Relaxed crystal structures

SrEu2F6 (Immm), relaxed in r2SCAN:
{"group": "Immm", "cell": {"a": 4.102, "b": 12.309, "c": 5.803}, "sites": [["Sr", "2a", 0, 0, 0], ["Eu", "4g", 0, 0.3334, 0], ["F", "4j", 0.5, 0, 0.249], ["F", "8l", 0, 0.1663, 0.2494]]}

EuHF3 (P21/m), relaxed in r2SCAN:
{"group": "P2_1/m", "cell": {"a": 4.842, "b": 3.958, "c": 6.412, "beta": 104.02}, "sites": [["Eu", "2e", 0.311, 0.25, 0.2026], ["F", "2e", 0.7549, 0.25, 0.0507], ["F", "2e", 0.3833, 0.25, 0.6176], ["F", "2e", 0.9329, 0.25, 0.6628], ["H", "2e", 0.1453, 0.25, 0.6432]]}

LiEuF3 (R-3c), relaxed in r2SCAN:
{"group": "R-3c", "cell": {"a": 5.502, "c": 13.071}, "sites": [["Eu", "6a", 0, 0, 0.25], ["Li", "6b", 0, 0, 0], ["F", "18e", 0.5518, 0, 0.25]]}

EuBrF (P4/nmm), relaxed in BEEF-vdW:
{"group": "P4/nmm", "origin": 2, "cell": {"a": 4.269, "c": 7.657}, "sites": [["Eu", "2c", 0.25, 0.25, 0.1876], ["F", "2a", 0.75, 0.25, 0], ["Br", "2c", 0.25, 0.25, 0.6489]]}

Eu2IBrF2 (P4mm), relaxed in BEEF-vdW:
{"group": "P4mm", "cell": {"a": 4.233, "c": 9.073}, "sites": [["F", "2c", 0.5, 0, 0], ["Eu", "1a", 0, 0, 0.1618], ["Br", "1b", 0.5, 0.5, 0.3049], ["Eu", "1b", 0.5, 0.5, 0.8444], ["I", "1a", 0, 0, 0.6577]]}

EuBrF (R-3m), relaxed in r2SCAN:
{"group": "R-3m", "cell": {"a": 4.245, "c": 30.211}, "sites": [["Eu", "6c", 0, 0, 0.3874], ["F", "6c", 0, 0, 0.3063], ["Br", "6c", 0, 0, 0.1109]]}
